Relaxed crystal structures

ZnRh3Te6 (P-31m), relaxed in r2SCAN:
{"group": "P-31m", "cell": {"a": 7.104, "c": 5.403}, "sites": [["Rh", "1a", 0, 0, 0], ["Rh", "2c", "1/3", "2/3", 0], ["Zn", "1b", 0, 0, 0.5], ["Te", "6k", 0.3436, 0, 0.2367]]}

GaRh3Te6 (P-31m), relaxed in r2SCAN:
{"group": "P-31m", "cell": {"a": 7.161, "c": 5.354}, "sites": [["Rh", "1a", 0, 0, 0], ["Rh", "2c", "1/3", "2/3", 0], ["Ga", "1b", 0, 0, 0.5], ["Te", "6k", 0.347, 0, 0.2386]]}

MgRh3Te6 (P-31m), relaxed in r2SCAN:
{"group": "P-31m", "cell": {"a": 7.053, "c": 5.739}, "sites": [["Rh", "1a", 0, 0, 0], ["Rh", "2c", "1/3", "2/3", 0], ["Mg", "1b", 0, 0, 0.5], ["Te", "6k", 0.3419, 0, 0.2266]]}

MgRh3Te6 (R-3), relaxed in r2SCAN:
{"group": "R-3", "cell": {"a": 7.052, "c": 17.101}, "sites": [["Mg", "3a", 0, 0, 0], ["Rh", "6c", 0, 0, 0.1621], ["Rh", "3b", 0, 0, 0.5], ["Te", "18f", 0.3496, 0.0037, 0.0906]]}

MgRh2Te4 (C2/m), relaxed in r2SCAN:
{"group": "C2/m", "cell": {"a": 13.824, "b": 4.097, "c": 7.128, "beta": 121.68}, "sites": [["Mg", "2a", 0, 0, 0], ["Rh", "4i", 0.2418, 0, 0.2475], ["Te", "4i", 0.1456, 0, 0.489], ["Te", "4i", 0.3664, 0, 0.0493]]}

CuRh3Te6 (R-3), relaxed in r2SCAN:
{"group": "R-3", "cell": {"a": 6.99, "c": 16.397}, "sites": [["Cu", "3a", 0, 0, 0], ["Rh", "6c", 0, 0, 0.1643], ["Rh", "3b", 0, 0, 0.5], ["Te", "18f", 0.3424, 0.0014, 0.0866]]}

AlRh3Te6 (R-3), relaxed in r2SCAN:
{"group": "R-3", "cell": {"a": 7.141, "c": 15.922}, "sites": [["Al", "3a", 0, 0, 0], ["Rh", "6c", 0, 0, 0.1574], ["Rh", "3b", 0, 0, 0.5], ["Te", "18f", 0.354, 0.005, 0.0858]]}

Rh3Te8 (R-3), relaxed in r2SCAN:
{"group": "R-3", "cell": {"a": 9.26, "c": 11.124}, "sites": [["Rh", "9e", 0.5, 0, 0], ["Te", "6c", 0, 0, 0.3698], ["Te", "18f", 0.2531, -0.0001, 0.8757]]}

MgRh3Te6 (P-31c), relaxed in r2SCAN:
{"group": "P-31c", "cell": {"a": 7.056, "c": 11.39}, "sites": [["Mg", "2c", "1/3", "2/3", 0.25], ["Rh", "2b", 0, 0, 0], ["Rh", "4f", "1/3", "2/3", 0.0066], ["Te", "12i", 0.6793, 0.6634, 0.114]]}

MgRh3Te6 (Pc), relaxed in r2SCAN:
{"group": "Pn", "cell": {"a": 6.977, "b": 6.927, "c": 9.851, "beta": 89.73}, "sites": [["Mg", "2a", 0.252, 0.7967, 0.106], ["Rh", "2a", 0.2501, 0.2095, 0.8844], ["Rh", "2a", 0.7426, 0.7153, 0.8801], ["Rh", "2a", 0.7456, 0.2963, 0.0894], ["Te", "2a", 0.3959, 0.1751, 0.1439], ["Te", "2a", 0.3937, 0.8473, 0.8216], ["Te", "2a", 0.5946, 0.3597, 0.8483], ["Te", "2a", 0.6267, 0.6572, 0.1474], ["Te", "2a", 0.9389, 0.0083, -0.0196], ["Te", "2a", 0.037, 0.4928, -0.0154]]}
